Relaxed surfaces of Mg3HgSe4 (P-43m)

Miller indices refer to the conventional cell with roughly a = 6.0 Å. A slab's termination, or an adsorbate's site, needn't be the most stable one. Unless it was free, the lattice is the bulk crystal's, which may come from another functional.

A (110) slab (3 Hg, 9 Mg and 12 Se atoms), relaxed in r2SCAN with the first 8 atoms held:
24
Lattice="6.003 0 0 0 8.4896 0 0 0 24.9974" pbc="T T F"
Se 1.547 4.245 11.405
Se 1.547 0 11.536
Mg 3.002 2.122 11.47
Mg 3.002 6.367 11.47
Mg 0 0 13.593
Se 4.456 2.057 13.593
Hg 0 4.245 13.593
Se 4.456 6.433 13.593
Se 1.499 0 6.956
Se 1.386 4.245 7.158
Mg 2.617 2.135 7.67
Mg 2.617 6.355 7.67
Hg 0.148 0 9.211
Mg 5.998 4.245 9.297
Se 4.489 2.151 9.369
Se 4.489 6.338 9.369
Se 1.568 0 15.628
Mg 3.032 2.111 15.775
Se 1.593 4.245 15.756
Mg 3.032 6.378 15.775
Hg 5.539 0 17.333
Mg 5.66 4.245 17.355
Se 4.356 2.197 17.958
Se 4.356 6.292 17.958

A (100) slab (3 Hg, 9 Mg and 12 Se atoms), relaxed in r2SCAN with the first 14 atoms held:
24
Lattice="6.003 0 0 0 6.003 0 0 0 32.3291" pbc="T T F"
Se 4.456 1.547 11.616
Se 1.547 4.456 11.616
Hg 0 0 13.163
Mg 3.002 3.002 13.163
Se 1.547 1.547 14.71
Se 4.456 4.456 14.71
Mg 3.002 0 16.165
Mg 0 3.002 16.165
Se 4.456 1.547 17.619
Se 1.547 4.456 17.619
Hg 0 0 19.166
Mg 3.002 3.002 19.166
Se 1.547 1.547 20.713
Se 4.456 4.456 20.713
Mg 3.002 3.002 8.432
Se 1.325 1.325 8.684
Se 4.678 4.678 8.684
Mg 3.002 0 10.157
Mg 0 3.002 10.157
Mg 3.002 0 22.18
Mg 0 3.002 22.18
Se 4.284 1.719 23.683
Se 1.719 4.284 23.683
Hg 0 0 23.911

A (320) slab (7 Hg, 21 Mg and 28 Se atoms), relaxed in r2SCAN with the first 22 atoms held:
56
Lattice="6.003 0 0 0 21.6442 0 0 0 27.6395" pbc="T T F"
Se 4.456 9.509 11.726
Se 1.547 20.408 11.674
Mg 3.002 0.832 12.155
Hg 0 11.655 12.155
Se 1.547 2.901 12.635
Se 4.456 13.8 12.584
Mg 3.002 4.995 12.987
Mg 0 15.817 12.987
Se 1.547 7.089 13.339
Se 4.456 17.834 13.391
Mg 3.002 9.157 13.82
Hg 0 19.979 13.82
Se 4.456 0.48 14.249
Se 1.547 11.225 14.3
Mg 0 2.497 14.652
Mg 3.002 13.32 14.652
Se 1.547 15.414 15.004
Se 4.456 4.514 15.056
Hg 0 6.66 15.485
Mg 3.002 17.482 15.485
Se 4.456 8.805 15.914
Se 1.547 19.55 15.965
Se 1.226 21.451 7.623
Se 1.297 4.058 8.126
Mg 2.384 1.856 8.374
Mg 2.904 20.479 9.113
Mg 2.607 5.89 9.25
Se 1.342 8.008 9.17
Se 4.516 18.691 9.329
Mg 5.888 20.761 9.691
Se 1.37 12.133 9.903
Se 4.304 1.23 9.978
Mg 2.564 9.976 10.11
Hg 0.159 3.43 10.405
Se 4.449 5.454 10.931
Mg 2.561 14.092 10.912
Se 1.348 16.241 10.876
Mg 5.998 7.521 11.269
Mg 3.009 18.083 11.291
Mg 5.988 10.964 16.3
Mg 3.009 21.618 16.373
Se 1.551 2.094 16.644
Hg 5.499 15.05 16.657
Se 4.303 12.785 16.8
Mg 2.98 4.155 17.188
Mg 5.611 19.188 17.52
Se 1.534 6.265 17.665
Se 4.288 17.1 17.675
Mg 2.921 8.458 17.954
Hg 5.511 1.712 18.281
Se 1.661 10.679 18.326
Se 4.32 21.1 18.502
Mg 5.521 5.843 19.128
Se 4.276 3.722 19.346
Hg 5.932 9.337 19.395
Se 4.202 7.762 20.148

A (210) slab (4 Hg, 12 Mg and 16 Se atoms), relaxed in r2SCAN with the first 14 atoms held:
32
Lattice="6.003 0 0 0 13.4232 0 0 0 26.4008" pbc="T T F"
Hg 0 2.685 11.187
Mg 3.002 9.396 11.187
Se 1.547 11.43 11.796
Se 4.456 4.76 11.879
Mg 3.002 0 12.529
Mg 0 6.712 12.529
Se 4.456 8.663 13.18
Se 1.547 1.993 13.263
Mg 3.002 4.027 13.872
Hg 0 10.739 13.872
Se 1.547 6.061 14.481
Se 4.456 12.814 14.563
Mg 0 1.342 15.214
Mg 3.002 8.054 15.214
Se 1.188 13 7.862
Mg 2.305 1.517 8.941
Se 1.208 3.695 9.032
Mg 2.994 11.862 9.021
Se 4.531 10.019 9.246
Mg 5.93 12.012 9.859
Mg 2.571 5.405 10.291
Se 4.266 0.605 10.376
Se 1.384 7.53 10.564
Se 4.327 3.154 15.889
Se 1.546 10.087 15.975
Hg 5.509 5.415 16.051
Mg 2.95 12.183 16.571
Se 1.681 0.919 17.193
Se 4.268 7.319 17.321
Mg 5.545 9.419 17.369
Hg 5.969 12.862 18.105
Se 4.236 11.209 18.64

A (310) slab (6 Hg, 18 Mg and 24 Se atoms), relaxed in r2SCAN with the first 24 atoms held:
48
Lattice="6.003 0 0 0 18.9832 0 0 0 28.5574" pbc="T T F"
Se 1.547 16.165 11.847
Hg 0 1.898 11.906
Mg 0 11.39 11.906
Se 1.547 6.615 11.964
Se 4.456 13.23 12.826
Se 4.456 3.855 12.884
Mg 3.002 8.542 12.855
Mg 3.002 18.034 12.855
Se 1.547 10.47 13.746
Mg 0 5.695 13.804
Hg 0 15.187 13.804
Se 1.547 0.92 13.863
Se 4.456 7.535 14.724
Mg 3.002 2.847 14.753
Mg 3.002 12.339 14.753
Se 4.456 17.143 14.783
Se 1.547 4.775 15.644
Mg 0 0 15.702
Hg 0 9.492 15.702
Se 1.547 14.208 15.761
Se 4.456 1.84 16.622
Mg 3.002 6.644 16.652
Se 4.456 11.448 16.681
Mg 3.002 16.136 16.652
Se 1.194 18.144 8.146
Se 4.504 15.056 9.135
Mg 2.938 16.894 9.303
Mg 2.285 0.963 9.454
Se 1.186 3.109 9.836
Se 1.305 12.445 9.958
Mg 5.897 16.968 10.002
Mg 2.972 10.734 10.131
Se 4.255 18.905 10.787
Mg 2.97 14.128 10.937
Se 4.681 9.342 11.049
Mg 2.618 4.544 11.314
Hg 5.539 4.069 17.182
Se 1.739 18.241 17.526
Mg 5.965 13.332 17.598
Se 1.538 8.555 17.715
Hg 0.01 16.699 18.293
Mg 2.927 10.567 18.56
Se 4.273 15.007 18.634
Se 4.239 5.698 18.696
Mg 5.522 7.769 19.009
Se 1.66 12.635 19.479
Hg 5.941 11.065 20.203
Se 4.209 9.365 20.519

A (310) slab (9 Hg, 27 Mg and 36 Se atoms), relaxed in r2SCAN with the first 24 atoms held:
72
Lattice="6.003 0 0 0 18.9832 0 0 0 34.2524" pbc="T T F"
Se 4.456 7.535 14.724
Mg 3.002 2.847 14.753
Mg 3.002 12.339 14.753
Se 4.456 17.143 14.783
Se 1.547 4.775 15.644
Mg 0 0 15.702
Hg 0 9.492 15.702
Se 1.547 14.208 15.761
Se 4.456 1.84 16.622
Mg 3.002 6.644 16.652
Se 4.456 11.448 16.681
Mg 3.002 16.136 16.652
Se 1.547 18.063 17.542
Hg 0 3.797 17.601
Mg 0 13.288 17.601
Se 1.547 8.513 17.659
Mg 3.002 0.949 18.55
Mg 3.002 10.441 18.55
Se 4.456 15.128 18.521
Se 4.456 5.753 18.579
Se 1.547 12.368 19.441
Mg 0 7.593 19.499
Hg 0 17.085 19.499
Se 1.547 2.818 19.558
Se 1.244 18.253 8.191
Se 4.517 15.145 9.16
Mg 2.931 16.968 9.415
Mg 2.382 1.052 9.477
Se 1.336 3.26 9.773
Se 1.301 12.467 9.983
Mg 5.904 17.071 10.012
Mg 2.961 10.753 10.16
Se 4.296 0.019 10.866
Mg 2.984 14.16 10.93
Se 4.689 9.323 10.984
Mg 2.655 4.729 11.347
Hg 0.125 2.138 11.802
Se 1.423 6.788 11.847
Se 1.572 16.211 11.819
Mg 0.011 11.331 11.907
Mg 3.058 8.477 12.805
Se 4.442 13.182 12.829
Se 4.466 3.897 12.914
Mg 2.986 18.075 12.895
Se 1.598 10.449 13.744
Se 1.479 0.962 13.806
Mg 0.082 5.818 13.758
Hg 5.937 15.114 13.819
Se 4.509 0.086 20.484
Mg 3.063 4.66 20.483
Se 4.391 9.385 20.467
Mg 2.998 14.253 20.459
Se 1.541 6.627 21.319
Hg 5.953 11.356 21.297
Mg 0.052 1.991 21.456
Se 1.541 16.126 21.454
Mg 3.007 18.084 22.339
Se 4.343 3.611 22.422
Mg 2.925 8.46 22.433
Se 4.451 13.314 22.384
Hg 5.515 5.84 22.827
Se 1.74 1.169 23.288
Mg 5.96 15.224 23.278
Se 1.483 10.428 23.364
Hg 0 18.591 23.99
Mg 2.894 12.419 24.235
Se 4.261 16.894 24.306
Se 4.262 7.508 24.384
Mg 5.494 9.615 24.682
Se 1.636 14.486 25.164
Hg 5.911 12.913 25.87
Se 4.178 11.21 26.186
